Relaxed point defects in Ti3Si2 (P6322)

Each is one defect in a periodic cell, named by the atoms that it adds and removes. Nearby atoms may have rearranged, and its site needn't be the most stable one. Unless it was free, the lattice is the bulk crystal's, which may come from another functional.

One interstitial N atom (NSi32Ti48, net moment 0.5 μB), relaxed in r2SCAN with the lattice free:
81
Lattice="3.7149 6.4344 0 3.7149 -6.4344 0 0 0 -25.4314" pbc="T T T"
Ti 3.716 -2.146 -24.155
Ti 3.716 2.144 -24.16
Si 2.271 -3.903 -22.896
Si 5.96 -2.519 -22.896
Si 2.917 -0.016 -22.896
Ti 5.573 0.005 -22.877
Ti 0.935 1.605 -22.877
Ti 4.64 4.822 -22.877
Ti 3.716 2.144 -21.64
Ti 3.716 -2.146 -21.535
Ti 2.792 -4.836 -20.359
Ti 1.848 -0.001 -20.359
Si 4.518 0.027 -20.352
Si 1.481 2.507 -20.352
Si 5.148 3.897 -20.352
Ti 2.793 4.834 -20.359
Si 3.716 -2.146 -19.08
Ti 3.716 2.144 -19.079
Ti 0.923 -1.6 -17.801
Si 2.914 0.027 -17.807
Ti 5.585 0 -17.801
Ti 0.924 1.597 -17.801
Si 5.95 2.508 -17.807
Si 2.284 3.897 -17.807
Ti 3.716 -2.146 -16.626
Ti 3.716 2.144 -16.521
Si 5.161 -3.902 -15.265
Si 1.472 -2.519 -15.265
Ti 1.859 0.005 -15.284
Si 4.514 -0.016 -15.265
Ti 6.496 1.605 -15.284
Ti 2.792 4.822 -15.284
Ti 3.716 -2.146 -14.004
Ti 3.716 2.144 -14.002
Si 2.258 -3.91 -12.718
Ti 0.93 -1.61 -12.717
Si 2.917 -0.001 -12.718
Ti 5.572 -0.001 -12.717
Ti 0.93 1.608 -12.717
Si 2.258 3.908 -12.718
Ti 3.716 -2.146 -11.433
Ti 3.716 2.144 -11.432
Ti 2.793 -4.822 -10.151
Ti 6.495 -1.607 -10.151
Ti 1.859 -0.008 -10.151
Si 4.516 0.016 -10.169
Si 1.473 2.515 -10.169
Si 5.159 3.901 -10.169
Ti 3.716 -2.146 -8.915
Ti 3.716 2.144 -8.808
Si 2.285 -3.903 -7.612
Si 5.953 -2.506 -7.612
Ti 0.923 -1.597 -7.635
Si 2.909 -0.028 -7.612
Ti 5.587 -0.002 -7.635
Ti 0.922 1.596 -7.635
Ti 3.716 -2.146 -6.37
Si 3.716 2.144 -6.362
Si 5.188 -3.84 -5.105
Si 1.512 -2.573 -5.105
Si 4.447 -0.024 -5.105
Ti 2.851 -4.912 -5.046
Ti 6.544 -1.512 -5.046
Ti 1.752 -0.013 -5.046
Ti 3.716 2.144 -3.9
Ti 3.716 -2.146 -3.803
N 0.001 -0.001 -3.837
Ti 4.595 -4.902 -2.616
Ti 0.889 -1.529 -2.616
Ti 5.663 -0.006 -2.616
Si 2.986 0.014 -2.538
Si 5.925 2.577 -2.538
Si 2.236 3.841 -2.538
Ti 3.716 -2.146 -1.276
Ti 3.716 2.144 -1.28
Ti 2.788 -4.829 -0.006
Si 1.458 -2.524 -0.026
Ti 1.855 -0.001 -0.006
Si 4.517 -0.001 -0.026
Si 1.458 2.522 -0.026
Ti 2.789 4.827 -0.006
